Relaxed structures: amorphous Fe45B21Hf20Ni14

A learned potential made each cell by melting and quenching, and DFT then relaxed it at 0 K.

A cell of the glass, with its volume free (B20Fe44Hf20Ni14), relaxed in r2SCAN:
98
Lattice="10.5919 0 0 0 10.5919 0 0 0 10.5919" pbc="T T T"
Fe 3.268 5.755 0.025
Hf 8.424 5.192 0.139
Fe 9.571 7.639 0.076
Ni 0.45 1.124 0.246
Hf 2.271 3.202 0.253
Fe 5.531 0.358 0.38
Hf 5.697 3.538 0.439
Fe 8.83 2.338 0.495
Hf 8.177 9.951 0.501
Fe 5.584 8.527 0.887
B 4.735 6.568 1.244
Ni 0.657 9.363 1.16
B 0.592 7.343 1.356
Ni 7.487 7.398 1.675
Fe 4.17 1.838 1.801
B 10.105 6.098 1.799
Fe 7.133 1.478 1.91
B 7.785 3.518 1.921
Hf 10.481 3.509 2.026
Hf 2.876 8.044 1.963
Ni 6.327 5.376 2.123
Fe 1.649 5.577 2.097
Ni 9.841 0.637 2.264
Hf 1.939 0.775 2.376
Fe 3.928 5.045 2.439
Hf 9.303 8.551 2.935
B 8.019 0.115 2.987
Hf 5.507 10.136 3.003
Fe 2.417 3.344 3.145
Fe 5.07 7.426 3.084
Hf 8.451 5.236 3.396
Hf 5.853 3.135 3.489
Fe 8.653 2.432 3.605
Fe 0.735 7.252 3.69
Fe 7.173 7.5 4.123
Fe 0.948 9.884 4.183
Ni 0.353 4.949 4.272
Fe 2.803 6.172 4.314
Fe 3.396 9.185 4.363
Ni 6.933 0.938 4.498
Fe 0.59 2.03 4.508
B 3.704 4.228 4.491
Ni 9.249 0.222 4.574
Hf 3.609 1.552 4.855
B 5.375 8.345 4.918
Hf 5.566 5.799 5.048
B 1.772 8.325 5.339
B 9.571 3.845 5.363
Fe 7.719 9.225 5.476
B 9.283 2.094 5.557
Fe 10.231 8.42 5.628
Fe 1.948 3.822 5.658
B 5.958 1.959 5.781
Fe 7.539 3.41 5.808
Ni 4.814 3.543 5.986
Hf 8.627 6.322 6.028
Fe 1.281 6.461 6.156
Fe 3.633 7.755 6.185
B 1.605 1.824 6.354
B 0.105 4.828 6.435
Fe 2.443 10.4 6.351
Hf 5.375 10.144 6.513
Hf 10.451 0.204 6.737
Fe 7.863 1.125 6.757
Fe 3.432 5.326 6.796
Fe 6.122 7.569 6.921
Fe 10.516 2.823 7.09
Fe 2.995 2.708 7.55
Fe 1.364 8.679 7.52
Ni 5.317 1.898 7.614
Fe 9.051 4.472 7.883
B 2.401 6.891 7.897
B 3.513 0.548 8
Hf 6.254 4.651 7.979
Hf 8.44 8.948 8.062
Fe 1.569 4.628 8.261
Fe 3.616 8.894 8.267
Hf 10.45 6.68 8.353
Fe 7.651 6.641 8.504
Fe 4.393 6.665 8.51
Fe 1.441 1.347 8.584
Fe 6.983 0.288 8.763
Fe 7.812 2.696 8.751
B 4.943 0.106 8.919
Ni 4.038 4.22 9.017
Fe 9.368 0.958 9.055
Fe 5.881 8.731 9.195
B 5.901 1.838 9.432
Ni 0.162 9.597 9.416
Ni 3.947 1.849 9.641
Fe 10.383 3.371 9.609
Fe 1.9 7.619 9.952
Ni 5.955 6.232 10.324
B 7.456 7.674 10.266
B 4.1 7.755 10.335
Hf 2.884 10.206 10.311
B 7.188 1.505 10.432
Fe 0.625 5.537 10.581

A cell of the glass, with its volume free (B22Fe46Hf20Ni14), relaxed in r2SCAN:
102
Lattice="10.735 0 0 0 10.735 0 0 0 10.735" pbc="T T T"
B 10.592 9.223 0.056
Hf 3.409 2.202 0.354
B 10.352 4.983 0.449
Fe 0.131 7.084 0.547
Hf 7.964 5.829 0.627
Hf 8.968 0.416 0.753
Ni 4.517 4.606 0.803
Ni 5.659 6.877 0.888
Hf 3.018 6.96 1.041
Fe 6.992 8.821 0.97
Fe 3.07 10.251 1.116
Hf 5.637 0.35 1.254
Hf 6.603 3.223 1.671
Fe 1.092 9.105 1.663
Fe 9.659 3.643 1.919
Fe 9.384 8.444 1.959
Hf 1.09 1.379 2.124
Hf 1.674 4.538 2.284
Fe 9.884 6.13 2.519
B 1.072 6.988 2.512
Ni 4.069 3.078 2.787
Fe 5.132 5.659 2.8
Fe 7.228 7.181 2.774
Hf 4.512 8.679 2.862
Ni 9.933 0.085 3.111
Fe 7.897 4.888 3.143
B 2.276 10.042 3.12
Fe 3.706 0.728 3.275
Hf 7.457 9.816 3.388
Ni 6.025 1.565 3.776
Fe 2.909 6.611 3.839
Hf 8.469 2.273 3.921
B 9.857 4.549 3.87
B 3.678 4.702 4.137
Hf 0.487 8.826 4.186
Fe 0.333 2.81 4.295
Fe 5.892 3.945 4.32
Fe 0.603 6.101 4.428
B 6.693 5.864 4.463
Fe 1.609 0.62 4.662
Fe 2.673 2.878 4.774
Fe 5.325 10.176 4.77
B 4.92 5.836 4.87
Ni 6.031 7.702 4.886
B 9.105 9.793 4.963
Hf 8.762 7.09 5.063
Fe 2.988 9.249 5.128
B 4.686 2.413 5.231
Fe 10.182 0.684 5.426
B 1.991 7.424 5.498
Ni 7.958 4.506 5.556
Ni 7.604 0.448 5.766
B 5.694 1.122 5.769
Ni 3.597 0.776 5.861
Fe 10.285 4.473 5.866
Fe 3.934 7.138 6.031
Fe 4.457 4.246 6.16
B 4.943 8.866 6.184
Fe 6.521 2.801 6.535
Hf 2.053 5.129 6.547
Ni 0.321 7.652 6.508
Fe 9.169 2.465 6.582
Fe 0.953 2.316 6.829
Fe 6.987 8.938 6.86
Fe 9.43 9.544 6.867
B 8.89 5.47 7.117
Hf 6.34 5.931 7.073
B 3.683 9.783 7.112
B 9.96 0.774 7.414
Hf 1.357 10.431 7.369
Fe 5.485 10.702 7.407
B 10.529 6.058 7.493
Fe 2.392 8.054 7.631
Fe 8.747 7.398 7.746
Hf 3.655 2.283 7.764
B 3.656 6.434 7.985
Fe 8.199 3.841 8.122
B 4.163 4.796 8.08
Fe 10.587 4.105 8.199
Fe 4.826 8.277 8.16
Hf 7.745 1.096 8.442
B 8.183 9.222 8.567
B 1.548 3.093 8.819
Fe 0.014 8.071 8.836
Fe 10.36 1.926 9.008
Fe 9.932 10.27 9.128
Ni 3.521 10.429 9.113
Fe 9.423 5.825 9.323
Fe 6.82 7.517 9.332
Hf 5.979 3.735 9.406
B 3.315 7.538 9.391
Hf 1.462 5.867 9.451
Fe 6.441 9.823 9.546
Ni 5.367 1.292 9.614
Ni 3.12 4.101 9.641
Fe 4.746 6.105 9.649
Fe 1.871 8.819 10.062
Fe 1.221 0.46 10.282
Fe 8.82 8.331 10.298
Fe 8.85 3.393 10.373
Fe 4.647 8.735 10.603
Ni 0.745 3.292 10.728

A cell of the glass, with its volume free (B20Fe44Hf20Ni14), relaxed in r2SCAN:
98
Lattice="10.6212 0 0 0 10.6212 0 0 0 10.6212" pbc="T T T"
Ni 7.124 0.52 0.095
B 5.171 0.29 0.208
Fe 1.489 0.56 0.204
Fe 8.54 9.04 0.403
Fe 5.821 2.566 0.489
Fe 6.877 6.591 0.505
Fe 3.616 1.394 0.589
Fe 2.838 7.718 0.64
B 8.911 0.536 0.747
Hf 1.616 3.56 0.658
Fe 7.285 4.357 0.943
Hf 4.429 5.409 1.035
B 10.397 10.114 0.969
B 1.601 9.362 1.13
Fe 10.426 1.664 1.214
Hf 5.548 8.693 1.201
Fe 9.596 3.801 1.523
B 4.01 3.024 1.725
B 0.173 5.442 1.696
Fe 7.962 2.134 1.832
Hf 10.549 7.845 1.898
B 7.908 7.782 1.961
Fe 3.298 10.182 2.043
Ni 2.057 5.993 2.206
Ni 8.719 5.897 2.397
B 3.863 7.246 2.528
Ni 2.292 1.978 2.648
Fe 5.843 3.716 2.649
Fe 1.018 10.553 2.771
Hf 5.55 1.051 2.865
Fe 2.231 8.296 3.047
Hf 8.979 10.461 3.022
Fe 1.08 4.142 3.231
Hf 6.155 6.526 3.194
Fe 6.891 9.188 3.247
Fe 10.245 2.277 3.464
B 9.763 4.529 3.515
Fe 7.925 3.603 3.723
Fe 8.729 7.923 3.885
Hf 3.714 3.561 4.169
Ni 3.464 6.235 4.216
Fe 0.274 6.273 4.163
B 2.128 9.714 4.416
Ni 0.222 8.862 4.501
Hf 4.541 9.067 4.473
B 1.525 2.619 4.593
B 6.159 2.853 4.669
B 6.763 10.398 4.786
Fe 3.164 0.815 4.893
Ni 5.781 4.832 5.002
Fe 7.974 1.541 5.062
Hf 8.359 5.821 5.16
Ni 6.881 8.165 5.45
Hf 0.455 0.586 5.465
Ni 1.682 4.801 5.512
Fe 5.463 1.166 5.564
Fe 8.707 9.729 5.674
Hf 10.076 3.412 5.857
Fe 5.064 6.783 5.901
Hf 2.003 7.567 6.012
Fe 9.69 7.668 6.293
Fe 7.386 3.833 6.362
B 0.058 5.821 6.37
B 4.321 10.463 6.522
Fe 2.411 2.535 6.563
Ni 5.001 3.205 6.602
Fe 3.663 5.11 6.693
Fe 6.615 10.166 6.949
Fe 8.982 0.809 7.266
Ni 2.489 10.546 7.258
Ni 4.502 8.684 7.4
Fe 0.196 9.435 7.533
Ni 7.051 2.043 7.573
Fe 9.036 5.128 7.698
Hf 7.036 7.108 7.735
B 4.498 6.646 7.88
Fe 0.377 1.73 8.036
B 3.645 3.483 8.122
Hf 1.264 4.524 8.174
Fe 0.072 6.979 8.249
Hf 4.946 1.316 8.486
Fe 8.558 9.085 8.508
B 7.502 0.425 8.745
Fe 2.448 7.413 8.687
Hf 5.961 4.436 8.842
B 1.215 0.028 8.893
Fe 2.415 1.867 9.023
Ni 3.488 5.407 9.155
Fe 6.092 9.56 9.256
Fe 9.775 0.187 9.576
Hf 8.663 2.705 9.629
Fe 5.031 7.357 9.666
Hf 3.347 9.705 9.71
B 7.185 8.046 9.876
Fe 0.503 8.755 9.948
Fe 3.88 3.357 10.142
Hf 9.199 6.091 10.284
Fe 1.201 6.24 10.455

A cell of the glass, with its volume free (B22Fe46Hf20Ni14), relaxed in r2SCAN:
102
Lattice="10.6953 0 0 0 10.6953 0 0 0 10.6953" pbc="T T T"
Ni 0.495 2.444 0.241
Fe 9.369 3.842 0.199
Fe 0.126 10.663 0.239
Fe 2.49 1.044 0.418
Fe 3.698 7.64 0.427
Fe 4.958 2.098 0.572
Fe 8.446 10.298 0.719
Ni 7.543 1.903 0.789
Fe 7.192 4.3 0.813
Fe 4.235 10.357 0.842
B 5.726 7.48 0.908
B 6.961 6.294 1.034
B 5.904 9.199 0.954
B 9.537 1.493 1.083
Fe 2.624 3.417 1.096
Hf 9.527 6.266 1.282
Hf 1.678 9.103 1.662
Hf 4.805 4.988 1.917
B 6.218 2.849 2.056
Ni 0.413 4.08 2.163
Hf 1.909 6.112 2.226
Fe 9.769 8.903 2.191
Hf 1.01 1.53 2.538
Fe 4.391 8.282 2.495
Hf 6.271 0.411 2.627
Fe 3.94 2.14 2.646
Hf 7.291 8.113 2.748
Fe 9.188 0.453 2.761
Hf 8.784 3.15 2.826
B 2.686 3.885 3.049
Ni 7.166 5.376 2.982
Fe 3.268 10.553 3.202
B 0.286 7.606 3.303
Fe 9.666 5.659 3.878
Fe 6.08 2.772 4.12
Fe 3.398 5.606 4.205
B 10.161 1.255 4.333
Fe 5.419 6.823 4.297
Fe 2.731 7.954 4.287
Ni 5.233 9.208 4.412
B 4.491 1.19 4.452
Ni 9.299 7.887 4.455
B 5.51 4.73 4.576
B 7.711 6.427 4.62
Hf 0.661 9.686 4.723
Fe 3.763 3.335 4.765
Hf 0.861 3.916 4.765
Fe 8.717 10.232 4.846
Fe 2.206 1.429 4.891
Fe 8.268 1.875 5.03
Fe 7.751 4.324 5.094
Fe 0.696 6.667 5.128
Fe 3.413 10.004 5.52
Fe 7.141 8.229 5.565
Hf 6.32 0.215 5.91
B 4.419 5.156 5.958
Ni 2.536 5.735 6.325
Fe 6.338 5.959 6.278
Ni 4.044 1.432 6.463
Fe 5.575 3.453 6.506
Hf 10.576 1.341 6.644
Fe 9.655 3.798 6.632
Fe 9.445 8.89 6.712
Hf 8.991 6.317 6.755
Hf 4.374 7.818 6.78
B 7.463 4.265 7.096
B 0.644 5.219 7.098
Ni 1.998 10.644 7.131
Fe 7.59 2.21 7.234
Hf 2.613 3.313 7.336
Ni 8.378 0.025 7.549
Hf 1.196 7.721 7.496
B 5.549 1.598 7.777
Ni 4.679 10.249 7.801
Fe 7.206 8.582 7.969
Fe 4.513 5.428 8.052
B 6.76 5.343 8.201
B 6.162 6.894 8.249
Fe 10.681 9.89 8.498
Fe 0.27 3.61 8.593
Ni 2.12 5.52 8.652
B 9.178 7.942 8.69
Fe 8.637 4.169 8.756
Ni 1.224 1.26 8.961
Fe 3.909 1.59 9.101
B 3.332 7.131 9.092
Fe 10.326 5.999 9.153
Hf 6.267 3.298 9.305
B 8.674 9.616 9.313
Hf 9.21 1.527 9.387
Hf 2.72 9.593 9.392
Fe 5.291 8.385 9.536
Hf 6.381 0.123 9.671
B 2.046 2.88 9.731
Fe 7.966 6.198 9.679
Fe 3.757 3.925 9.874
Fe 5.468 6.004 10.091
Fe 1.474 7.227 10.343
Ni 10.108 8.392 10.42
B 3.183 5.781 10.526
Fe 1.097 4.807 10.628
Fe 7.546 8.251 10.611
